Relaxed surfaces of CdMgAs4 (P21/c)

Miller indices refer to the conventional cell with roughly a = 9.8 Å, b = 8.2 Å, c = 8.2 Å, beta = 102.3°. A slab's termination, or an adsorbate's site, needn't be the most stable one. Unless it was free, the lattice is the bulk crystal's, which may come from another functional.

A (100) slab (32 As, 8 Cd and 8 Mg atoms), relaxed in r2SCAN:
48
Lattice="8.0541 0 0 0 8.4371 0 0 0 31.4425" pbc="T T F"
As 7.689 1.174 7.113
As 4.392 5.392 7.113
Mg 5.174 1.115 7.764
Mg 6.907 5.333 7.764
As 4.016 3.368 8.43
As 0.011 7.586 8.43
As 7.878 3.061 8.663
As 4.203 7.28 8.663
As 5.851 3.017 10.062
As 6.23 7.235 10.062
Cd 2.021 3.235 10.193
Cd 2.006 7.454 10.193
Cd 6.039 0.881 11.663
Cd 6.042 5.1 11.663
As 2.138 1.111 11.75
As 1.889 5.329 11.75
As 0.181 1.107 13.193
As 3.846 5.326 13.193
As 3.966 0.941 13.339
As 0.061 5.16 13.339
As 0.537 3.097 14.563
Mg 3.181 3.163 14.644
As 3.49 7.316 14.563
Mg 0.846 7.381 14.644
Mg 7.208 3.133 16.798
Mg 4.873 7.352 16.798
As 4.564 3.199 16.879
As 7.517 7.417 16.879
As 4.088 1.136 18.103
As 7.993 5.355 18.103
As 7.873 0.97 18.25
As 4.208 5.189 18.25
As 5.916 0.967 19.692
As 6.165 5.186 19.692
Cd 2.015 1.196 19.779
Cd 2.012 5.415 19.779
Cd 6.048 3.061 21.249
Cd 6.033 7.28 21.249
As 1.824 3.279 21.38
As 2.203 7.498 21.38
As 3.851 3.235 22.78
As 0.176 7.453 22.78
As 8.043 2.929 23.012
As 4.039 7.147 23.012
Mg 2.88 0.963 23.678
Mg 1.147 5.181 23.678
As 0.365 0.904 24.329
As 3.662 5.122 24.329

A (110) slab (32 As, 8 Cd and 8 Mg atoms), relaxed in r2SCAN:
48
Lattice="8.4371 0 0 -2.1198 12.532 0 0 0 24.6086" pbc="T T F"
As 5.392 1.548 7.08
As 1.206 9.012 7.546
As 5.075 9.319 7.545
As 3.398 2.807 7.616
Cd 3.316 5.4 7.76
Cd 7.392 5.469 7.812
As 7.242 2.868 7.925
As 5.321 6.973 8.021
Mg 1.112 1.695 8.092
As 1.147 6.709 8.308
Mg -1.051 9.571 8.946
As 3.091 9.781 8.905
Mg 3.155 12.384 9.163
As -0.999 12.16 9.616
As 3.025 2.891 10.088
As 7.244 2.709 10.38
As 5.348 6.655 10.487
As 7.464 0.303 10.723
As 3.133 0.525 10.699
As 0.953 6.676 10.759
Mg 3.183 8.199 10.993
As -1.108 7.946 11.09
Cd 0.89 4.057 11.249
Cd 5.112 4.064 11.227
Cd 3.307 0.302 13.359
Cd 7.523 0.295 13.382
As 3.186 8.945 13.519
Mg -1.106 8.692 13.615
As 1.065 3.834 13.909
As 5.171 4.056 13.886
As 1.125 10.215 13.85
As 5.167 10.236 14.121
As 5.39 1.65 14.229
As 1.172 1.468 14.521
As 3.077 4.731 14.992
Mg 7.36 4.507 15.446
As -1.013 7.11 15.704
Mg 3.129 7.32 15.663
As 0.93 10.181 16.301
Mg 3.085 2.663 16.517
As 5.193 9.918 16.588
As 5.392 1.49 16.684
Cd 3.123 11.422 16.797
Cd -1.239 11.491 16.849
As 0.799 1.552 16.993
As 5.44 7.572 17.064
As 0.872 7.879 17.063
As 7.242 2.811 17.529

A (210) slab (48 As, 12 Cd and 12 Mg atoms), relaxed in r2SCAN with the first 36 atoms held:
72
Lattice="8.4371 0 0 -2.1198 18.7526 0 0 0 28.3322" pbc="T T F"
Mg -1.088 10.646 11.399
Mg 7.384 6.091 11.623
Cd 1.008 0.12 11.686
Cd 5.226 0.078 11.711
As 5.324 2.756 11.93
As 0.955 2.76 12.06
As 1.122 11.987 12.148
As 5.191 11.991 12.278
Cd 1.07 14.627 12.523
Cd 5.288 14.669 12.498
Mg 3.131 8.656 12.585
Mg 3.165 4.101 12.809
As 7.406 8.423 12.835
As 7.327 3.771 12.895
As 3.172 15.517 13.803
As -1.047 15.372 13.89
As 5.341 8.677 14.121
As -1.014 17.792 14.145
As 0.972 8.789 14.187
As 3.054 17.904 14.211
As 1.005 11.209 14.442
As 5.223 11.064 14.529
As 3.187 4.058 15.437
Mg 7.35 3.727 15.523
As 0.989 18.158 15.497
Mg 5.264 17.925 15.747
Cd 3.106 11.912 15.835
Cd -1.112 11.955 15.809
As 3.204 14.59 16.054
As -1.165 14.594 16.184
As 1.122 5.068 16.272
As 5.191 5.073 16.402
Cd 1.07 7.708 16.647
Cd 5.288 7.75 16.621
Mg 3.131 1.738 16.709
Mg 1.045 15.935 16.933
As 3.317 17.947 6.916
As 3.409 0.155 7.877
Mg -0.954 17.568 8.018
As 7.332 0.125 8.147
As -0.926 15.056 8.608
Mg 3.244 16.087 8.76
Cd 3.247 2.554 8.901
Cd 7.359 2.61 8.949
As 5.281 3.889 9.713
As 1.095 3.686 9.786
As 5.492 15.452 9.948
As 1.161 6.102 9.965
As 0.981 15.657 10.03
As 5.126 6.263 10.053
As 1.002 18.121 10.231
As 5.224 17.864 10.409
As 3.19 11.003 11.199
As 3.105 6.305 11.439
As 7.41 1.523 16.893
As 5.204 15.578 17.133
As 3.171 8.717 17.923
As 7.393 8.46 18.101
As 5.389 1.566 18.279
As -1.023 10.925 18.302
As 0.916 1.727 18.367
As 2.903 11.129 18.384
As 0.983 4.143 18.546
As 5.233 3.939 18.62
Cd 3.156 5.218 19.384
Cd 7.268 5.275 19.431
Mg 5.151 10.494 19.573
As 0.884 11.525 19.724
As 3.183 7.704 20.185
Mg 0.912 9.013 20.315
As 7.106 7.673 20.455
As 5.078 8.634 21.417

A (001) slab (32 As, 8 Cd and 8 Mg atoms), relaxed in r2SCAN:
48
Lattice="8.0541 0 0 0 9.8324 0 0 0 30.4293" pbc="T T F"
As 2.243 0.098 7.767
As 4.394 6.408 7.882
Mg 7.025 6.513 8.306
As 0.211 8.818 8.537
Cd 6.273 0.6 8.753
As 4.089 8.745 8.936
Cd 2.145 2.312 9.418
As 8.027 4.356 9.54
As 3.974 4.566 9.546
As 5.963 3.053 9.643
Mg 0.854 8.218 10.996
As 3.487 8.201 11.225
As 7.597 5.946 11.377
Mg 4.941 6.048 11.501
As 1.989 1.725 12.07
Cd 5.982 1.94 12.095
As 0.054 0.309 12.61
As 3.888 0.304 12.618
As 7.894 5.163 13.668
As 4.116 5.242 13.836
Cd 2.005 3.623 13.905
As 5.98 3.711 14.066
As 0.469 9.291 14.869
Mg 3.129 9.138 15.012
Mg 7.156 7.061 15.417
As 4.496 6.908 15.561
As 1.952 2.656 16.363
Cd 6.033 2.743 16.525
As 0.089 1.124 16.593
As 3.867 1.204 16.761
As 4.081 6.057 17.819
As 7.915 6.063 17.811
Cd 1.955 4.427 18.334
As 6.016 4.641 18.359
Mg 0.914 0.319 18.928
As 3.57 0.42 19.053
As 7.514 7.998 19.205
Mg 4.881 7.981 19.434
As 1.936 3.313 20.787
As 8.001 1.801 20.883
As 4 2.011 20.889
Cd 6.172 4.055 21.012
As 0.062 7.454 21.493
Cd 2.246 5.766 21.676
As 4.238 7.38 21.892
Mg 2.998 9.685 22.123
As 0.367 9.791 22.548
As 6.27 6.269 22.663
